Relaxed structures: Fm-3m NaCl(110) on P-4m2 InGaP2(112) [zincblende (110)]

2 cells of NaCl(110) on 1 of InGaP2(112), with [001] along [1-10]; the film is strained by +2.2% and +1.5% in the plane and −1.3% along its normal. The learned potential PET-MAD placed the film on the substrate, for up to three pairs of terminations. DFT then relaxed up to 6 Å on each side of the interface, with the rest of the substrate held and the rest of the film rigid, and the same atoms of each slab alone.

The interface (20 Cl, 11 Ga, 11 In, 20 Na and 22 P atoms), relaxed in r2SCAN+rVV10:
84
Lattice="5.6352 0 0 0 8.0219 0 0 0 53.76" pbc="T T F"
P 4.179 1.657 6.906
P 3.953 5.893 7.061
In 5.257 3.819 7.569
Ga 5.234 7.747 7.634
In 2.818 1.778 9.082
P 1.402 7.706 9.125
Ga 2.808 5.791 9.158
P 1.413 3.874 9.302
P 4.22 5.732 11.105
Ga 5.616 3.798 11.226
In 5.619 7.838 11.23
P 4.183 1.892 11.255
P 1.409 3.742 13.12
Ga 2.818 1.822 13.205
In 2.818 5.833 13.205
P 1.409 7.925 13.29
P 4.226 1.762 15.126
In 0 3.854 15.211
Ga 0 7.865 15.211
P 4.226 5.945 15.296
P 1.409 7.805 17.131
In 2.818 1.875 17.216
Ga 2.818 5.886 17.216
P 1.409 3.966 17.301
P 4.226 5.826 19.136
Ga 0 3.906 19.221
In 0 7.917 19.221
P 4.226 1.987 19.306
P 1.409 3.846 21.142
Ga 2.818 1.927 21.227
In 2.818 5.938 21.227
P 1.409 0.007 21.311
P 4.205 1.86 23.159
In 5.631 3.942 23.228
Ga 5.624 7.969 23.213
P 4.23 6.043 23.32
P 1.448 7.893 25.106
In 2.836 1.977 25.302
P 1.426 4.075 25.317
Ga 2.844 5.98 25.268
Ga 5.416 4.037 26.99
In 5.46 7.955 26.981
P 4.014 5.91 27.308
P 4.196 2.072 27.408
Cl 0.776 4.062 29.333
Na 3.48 4.012 29.513
Cl 0.841 7.973 29.465
Na 3.536 8.007 29.542
Na 0.73 2.022 31.306
Cl 3.557 2.008 31.42
Na 0.744 5.992 31.359
Cl 3.571 6.002 31.428
Cl 0.748 0 33.3
Cl 0.753 3.999 33.296
Na 3.566 8.019 33.344
Na 3.571 4.002 33.351
Na 0.752 2 35.272
Cl 3.57 2 35.272
Na 0.752 6.011 35.272
Cl 3.57 6.011 35.272
Cl 0.752 4.005 37.208
Na 3.57 4.005 37.208
Cl 0.752 8.016 37.208
Na 3.57 8.016 37.208
Na 0.752 2 39.145
Cl 3.57 2 39.145
Na 0.752 6.011 39.145
Cl 3.57 6.011 39.145
Cl 0.752 4.005 41.081
Na 3.57 4.005 41.081
Cl 0.752 8.016 41.081
Na 3.57 8.016 41.081
Na 0.75 2 42.986
Cl 3.571 1.999 43.031
Na 0.75 6.011 42.986
Cl 3.571 6.01 43.031
Cl 0.754 4.006 44.938
Cl 0.754 8.017 44.938
Na 3.576 4.008 45.029
Na 3.576 8.019 45.029
Na 0.754 1.998 46.708
Na 0.754 6.009 46.708
Cl 3.574 2 46.902
Cl 3.574 6.011 46.902

The strained slab of Fm-3m NaCl(110) alone (20 Cl and 20 Na atoms), relaxed in r2SCAN+rVV10:
40
Lattice="5.6352 0 0 0 8.0219 0 0 0 30.72" pbc="T T F"
Cl 0.769 4.008 6.632
Cl 0.774 8.019 6.637
Na 3.585 4.006 6.825
Na 3.595 8.018 6.828
Na 0.775 2.004 8.499
Na 0.771 6.012 8.502
Cl 3.587 2.003 8.601
Cl 3.588 6.012 8.601
Cl 0.77 4.008 10.51
Cl 0.77 8.018 10.511
Na 3.589 4.006 10.555
Na 3.595 8.017 10.551
Na 0.768 2.001 12.457
Cl 3.586 2.001 12.457
Na 0.768 6.012 12.457
Cl 3.586 6.012 12.457
Cl 0.768 4.007 14.394
Na 3.586 4.007 14.394
Cl 0.768 8.018 14.394
Na 3.586 8.018 14.394
Na 0.768 2.001 16.33
Cl 3.586 2.001 16.33
Na 0.768 6.012 16.33
Cl 3.586 6.012 16.33
Cl 0.768 4.007 18.267
Na 3.586 4.007 18.267
Cl 0.768 8.018 18.267
Na 3.586 8.018 18.267
Na 0.765 2.002 20.172
Cl 3.587 2.001 20.217
Na 0.765 6.013 20.172
Cl 3.587 6.012 20.217
Cl 0.77 4.008 22.124
Cl 0.77 8.019 22.124
Na 3.592 4.01 22.215
Na 3.592 8.021 22.215
Na 0.77 2 23.894
Na 0.77 6.011 23.894
Cl 3.589 2.002 24.088
Cl 3.589 6.013 24.088
